Relaxed structures: amorphous Bi63Ta37 oxide

A learned potential made each cell by melting and quenching, and DFT then relaxed it at 0 K.

A cell of the glass, with its volume free (Bi23O67Ta13), relaxed in r2SCAN+rVV10:
103
Lattice="11.7291 0 0 0 11.7291 0 0 0 11.7291" pbc="T T T"
O 7.157 7.897 0.202
Ta 11.403 8.265 0.229
O 9.349 1.222 0.34
Ta 5.594 6.732 0.342
Bi 4.589 0.085 0.352
Bi 8.86 5.984 0.562
O 3.341 3.919 0.777
O 9.707 3.915 0.85
Bi 2.888 8.894 0.81
O 6.101 10.343 0.842
O 6.624 5.251 0.945
O 2.443 1.28 1.295
Bi 7.912 2.576 1.263
Ta 1.796 3.146 1.436
Bi 8.223 10.687 1.494
O 10.748 7.196 1.631
O 0.796 9.236 1.586
Bi 0.275 11.499 1.597
O 11.607 2.083 1.757
O 4.475 7.054 1.754
O 3.665 10.843 2.091
O 0.769 4.418 2.414
O 7.481 0.718 2.456
O 10.179 11.382 2.799
O 4.939 1.472 2.94
Bi 0.899 6.53 3.045
Ta 3.229 0.725 3.138
O 8.598 3.062 3.216
O 2.411 2.554 3.445
O 8.146 9.821 3.521
O 1.4 11.59 3.48
Bi 10.74 3.149 3.599
O 2.89 5.536 3.764
Bi 4.243 7.208 4.123
Bi 6.746 1.613 4.306
O 6.127 6.238 4.328
O 11.441 5.57 4.535
Ta 9.358 10.925 4.485
O 1.563 7.841 4.74
O 3.55 0.043 4.938
O 11.051 10.135 5.017
Bi 2.367 3.982 5.122
O 6.28 11.485 5.132
O 8.905 0.905 5.155
O 11.532 1.437 5.175
Bi 7.617 7.924 5.236
O 8.776 5.699 5.346
O 5.639 8.881 5.413
Bi 1.09 11.416 5.619
O 4.373 3.861 5.778
Bi 6.731 4.837 5.835
Ta 4.804 10.54 5.838
O 10.257 3.61 6.148
O 8.731 9.866 6.103
Ta 10.444 5.637 6.223
O 3.685 6.793 6.278
O 3.143 9.478 6.367
O 10.094 7.625 6.504
Ta 2.022 7.866 6.531
Ta 10.367 1.711 6.773
O 0.76 6.203 6.954
O 6.89 6.706 6.952
Ta 10.498 9.472 6.963
O 0.638 9.149 7.105
O 10.683 11.486 7.197
O 5.744 2.046 7.269
O 2.654 2.359 7.254
O 4.987 11.008 7.597
Ta 4.274 3.224 7.722
O 8.732 1.697 7.807
O 11.663 2.117 8.007
O 5.726 4.641 7.996
O 10.046 5.482 8.112
O 3.182 4.903 8.337
Bi 4.857 6.607 8.282
O 2.454 7.595 8.545
O 1.965 11.504 8.465
Bi 6.796 0.762 8.559
O 10.047 9.352 8.799
Bi 8.327 3.805 8.889
Bi 1.382 5.849 9.022
Bi 8.832 7.208 8.983
Bi 3.383 10.068 9.027
Bi 1.66 1.7 9.214
O 6.734 8.392 9.17
O 4.141 2.566 9.576
O 7.029 2.388 10.026
O 10.018 3.202 10.002
Bi 9.965 11.246 9.96
O 5.314 10.914 10.087
O 8.063 5.54 10.276
O 4.831 5.661 10.622
O 8.014 10.483 10.631
Ta 6.432 9.409 10.69
O 11.661 0.957 10.773
O 10.133 7.26 10.804
O 4.724 8.325 11.057
Bi 5.102 3.609 11.211
O 1.306 7.687 11.226
O 2.916 10.629 11.215
Ta 10.812 2.531 11.535
O 0.829 3.422 11.483
O 10.664 10.022 11.581

A cell of the glass, with its volume free (Bi23O67Ta13), relaxed in r2SCAN+rVV10:
103
Lattice="11.9875 0 0 0 11.9875 0 0 0 11.9875" pbc="T T T"
O 7.269 2.581 0.201
O 10.322 2.253 0.328
O 6.745 11.723 0.535
Bi 11.636 0.111 0.596
Bi 7.883 4.446 0.883
Bi 1.839 8.985 0.971
O 8.233 9.478 0.976
O 0.055 10.08 1.181
Bi 11.363 5.886 1.331
O 9.531 0.016 1.438
O 9.906 7.478 1.529
Bi 7.773 7.638 2.032
O 5.796 9.392 2.035
O 0.906 7.509 2.315
Bi 7.685 10.947 2.409
O 2.615 9.724 2.814
Bi 9.471 2.109 2.902
O 10.315 4.09 2.951
O 8.225 8.922 3.703
Bi 4.496 9.219 3.758
O 11.071 1.125 3.866
O 8.8 6.295 3.944
O 4.918 11.33 4.005
O 6.187 7.185 4.112
O 5.731 2.137 4.235
Ta 0.794 7.738 4.213
Bi 0.974 11.31 4.291
O 11.842 6.142 4.407
O 0.036 9.456 4.367
O 3.573 4.482 4.575
O 2.564 7.522 4.698
Bi 10.1 4.952 4.901
O 7.508 11.892 4.977
O 9.268 2.553 5.076
Ta 7.694 7.471 5.094
Ta 5.779 0.484 5.203
Ta 4.774 3.362 5.435
O 6.351 4.323 5.8
Ta 10.588 1.321 5.873
O 3.83 1.645 5.921
O 2.335 11.035 5.997
O 11.679 11.746 5.959
Bi 2.833 5.754 6.228
O 9.625 8.094 6.233
O 6.892 8.976 6.171
O 7.614 6.225 6.537
Bi 8.671 10.493 6.488
O 0.562 7.859 6.569
O 4.976 11.436 6.809
O 6.357 1.554 6.931
O 4.814 6.969 6.868
O 11.343 2.568 6.974
O 1.358 4.308 6.974
O 9.332 0.61 7.108
O 4.321 4.251 7.143
Ta 3.056 0.378 7.193
Ta 5.984 5.499 7.417
Ta 10.929 8.358 7.56
O 1.625 1.441 7.77
Bi 8.222 2.621 7.769
Bi 2.281 8.946 7.763
Bi 5.761 8.752 7.927
O 10.176 10.027 8.106
O 7.23 10.714 8.147
Ta 0.791 3.197 8.327
Ta 5.986 0.191 8.447
O 6.957 4.24 8.54
O 2.792 10.978 8.649
O 4.181 1.06 8.74
O 6.769 7.075 8.701
O 0.499 9.272 8.803
O 10.54 7.154 8.896
O 11.391 4.38 9.054
Bi 11.877 11.519 9.126
O 7.176 1.378 9.322
O 4.886 5.424 9.287
O 2.977 7.494 9.333
O 2.123 3.748 9.619
O 9.141 2.998 9.808
Bi 8.475 6.123 9.757
O 11.879 2.003 9.914
O 5.25 11.183 9.929
Bi 0.585 6.192 9.989
Bi 5.677 3.555 10.316
Ta 3.326 11.883 10.492
Ta 3.909 6.411 10.651
Ta 10.717 3.292 10.759
O 10.622 11.428 10.85
O 1.431 11.638 10.754
O 8.353 7.696 11.081
O 6.917 5.147 11.161
O 3.455 1.569 11.278
Bi 8.362 0.841 11.501
O 0.16 4.495 11.493
O 2.245 6.011 11.508
O 4.262 4.571 11.648
O 11.714 7.247 11.621
Bi 2.371 3.543 11.726
O 4.756 7.649 11.669
O 9.676 4.906 11.82
Bi 10.054 8.816 11.768
Bi 5.78 9.8 11.819
O 3.721 10.637 11.885

A cell of the glass, with its volume free (Bi23O67Ta13), relaxed in r2SCAN+rVV10:
103
Lattice="11.6852 0 0 0 11.6852 0 0 0 11.6852" pbc="T T T"
Bi 7.886 0.344 0.028
O 2.478 1.873 0.241
O 6.555 10.339 0.39
O 6.804 6.22 0.6
Ta 6.679 8.128 0.723
O 9.31 3.676 0.802
Ta 2.316 3.588 1.025
Bi 7.202 4.139 1.145
O 0.342 3.182 1.202
O 10.937 7.325 1.198
O 4.973 0.865 1.26
Bi 1.404 7.537 1.289
Ta 4.745 10.655 1.345
O 5.014 8.624 1.525
Bi 1.173 0.01 1.58
Bi 9.911 9.295 1.629
O 1.615 5.437 1.748
O 2.917 10.421 1.786
O 8.916 11.676 2.052
O 3.807 3.562 2.232
O 7.756 8.48 2.219
O 0.288 9.801 2.417
Bi 11.171 4.676 2.547
O 8.322 5.115 2.846
O 2.374 1.316 3.057
O 5.221 10.728 3.228
O 11.371 0.651 3.323
Bi 4.454 1.735 3.264
Ta 9.505 1.161 3.448
O 7.748 2.217 3.385
O 10.122 3.008 3.741
O 9.641 9.14 3.815
O 1.059 4.128 3.914
Bi 7.484 9.678 4.142
Ta 8.146 3.926 4.242
Bi 3.927 9.115 4.156
Bi 3.064 5.024 4.273
O 0.628 7.765 4.375
Bi 11.605 9.91 4.538
O 6.109 8.037 4.614
Bi 1.132 2.099 4.73
O 2.224 10.452 4.732
O 6.429 4.389 4.789
O 9.215 0.397 5.088
O 3.245 3.038 5.075
O 9.114 4.746 5.621
O 4.65 10.295 5.885
O 4.567 5.829 5.986
Bi 6.622 6.404 5.983
O 2.095 5.706 6.098
O 2.987 8.14 6.088
Ta 0.813 7.197 6.177
O 7.473 9.824 6.456
O 1.309 0.704 6.734
O 10.925 6.404 6.657
O 6.571 0.776 6.809
O 0.572 9 6.862
Bi 2.401 10.402 6.863
O 0.046 3.203 7.02
Ta 5.98 10.767 7.143
Bi 8.841 0.589 7.373
O 8.49 2.691 7.392
Bi 4.476 3.481 7.395
Ta 3.597 6.87 7.418
Bi 10.04 4.552 7.485
O 5.503 7.282 7.814
O 6.58 4.46 7.974
O 1.646 6.959 8.124
Ta 0.787 1.864 8.186
O 4.391 11.089 8.442
O 2.681 2.475 8.464
O 3.68 5.218 8.501
O 10.74 1.082 8.608
O 3.511 8.479 8.786
O 10.751 10.148 8.805
O 6.533 9.962 8.906
O 5.399 2.393 9.055
Ta 7.321 2.899 9.068
O 8.171 6.569 9.232
Bi 8.776 8.863 9.207
O 7.696 1.073 9.45
Bi 0.851 8.62 9.45
O 1.324 0.357 9.551
Bi 6.156 5.97 9.628
Bi 1.534 5.148 9.731
Ta 4.799 9.509 9.676
O 9.297 3.338 9.798
O 10.616 7.626 9.774
O 0.471 2.962 9.861
Bi 3.48 1.129 10.055
Ta 11.092 11.41 10.158
O 5.671 8.103 10.625
O 6.992 3.92 10.661
O 9.223 10.786 10.681
O 1.626 7.103 10.898
O 11.312 5.005 11.023
Ta 10.616 3.131 11.098
O 4.012 10.49 11.061
O 2.939 4.459 11.218
Bi 9.596 6.376 11.192
O 8.353 8.365 11.316
O 0.31 10.232 11.333
O 10.582 1.209 11.41

A cell of the glass, with its volume free (Bi21O64Ta13), relaxed in r2SCAN+rVV10:
98
Lattice="11.3528 0 0 0 11.3528 0 0 0 11.3528" pbc="T T T"
Bi 2.465 1.377 0.049
O 0.116 1.074 0.079
O 8.233 3.3 0.132
O 8.877 9.292 0.175
O 7.638 6.38 0.528
O 10.558 4.975 0.678
Bi 6.333 2.124 1.144
O 4.378 0.903 1.155
Bi 1.793 9.052 1.243
O 6.047 4.254 1.254
Bi 5.999 7.516 1.262
O 11.213 9.978 1.412
O 10.37 2.696 1.633
Ta 0.634 4.182 1.762
Bi 8.358 4.724 1.896
O 10.181 7.535 1.908
O 1.69 2.622 1.974
O 2.186 11.18 1.995
Ta 9.349 9.239 2.119
O 1.642 5.716 2.237
O 9.144 11.285 2.198
Bi 11.282 0.807 2.385
O 7.489 8.702 2.523
O 4.362 9.493 2.717
Ta 3.954 11.259 2.79
O 7.567 2.857 3.171
Bi 3.951 5.423 3.398
O 5.553 0.875 3.48
O 11.154 4.257 3.568
O 7.026 5.542 3.591
O 1.351 8.68 3.667
O 9.819 9.3 4.04
Bi 8.065 0.819 4.058
Bi 0.572 6.623 4.14
O 10.026 1.712 4.24
O 4.898 3.674 4.407
O 3.266 0.554 4.501
O 5.054 6.873 4.575
Ta 6.88 4.008 4.737
Bi 7.176 7.701 4.743
O 2.512 6.025 4.864
Ta 4.804 1.585 5.243
O 8.822 3.951 5.231
Bi 0.219 9.685 5.198
O 1.283 2.952 5.311
Ta 10.764 3.192 5.264
O 6.64 2.204 5.53
Bi 3.752 8.412 5.613
O 5.742 9.222 5.748
O 0.466 7.841 6.144
O 8.045 0.101 6.379
O 6.799 4.883 6.429
O 8.752 6.639 6.369
O 5.294 0.263 6.484
O 3.708 2.478 6.542
O 7.969 8.929 6.545
O 10.756 1.785 6.686
Bi 1.68 1.448 6.793
O 10.609 4.45 6.836
Bi 3.812 5.019 7.036
O 2.925 9.993 7.011
Ta 8.716 4.747 7.172
Ta 6.667 10.315 7.224
O 4.155 7.209 7.517
Bi 9.076 1.15 7.993
O 8.171 3.082 7.966
Ta 8.486 7.722 7.989
O 2.05 5.337 8.224
Bi 5.254 2.006 8.513
O 1.671 2.646 8.537
Bi 0.948 7.502 8.464
O 5.162 9.689 8.522
O 1.013 10.465 8.525
O 6.663 7.31 8.594
O 10.179 8.242 8.639
O 6.866 0.439 8.679
O 4.794 4.308 8.735
O 8.703 5.831 8.744
O 7.898 9.593 8.802
Ta 2.918 10.272 8.859
O 3.628 0.653 9.23
Ta 4.962 7.822 9.275
Ta 0.913 4.178 9.359
O 11.317 5.864 9.475
O 10.556 3.169 9.568
O 3.131 8.515 9.646
Bi 6.314 4.749 10.322
Bi 11.074 10.319 10.37
O 8.987 0.863 10.536
O 5.567 2.595 10.553
O 4.881 6.444 10.623
Bi 7.268 10.517 10.631
O 0.507 8.245 10.792
O 5.847 8.8 10.925
O 2.03 10.56 10.858
Ta 9.88 2.378 11.126
O 1.502 3.989 11.103
Bi 10.008 6.914 11.081
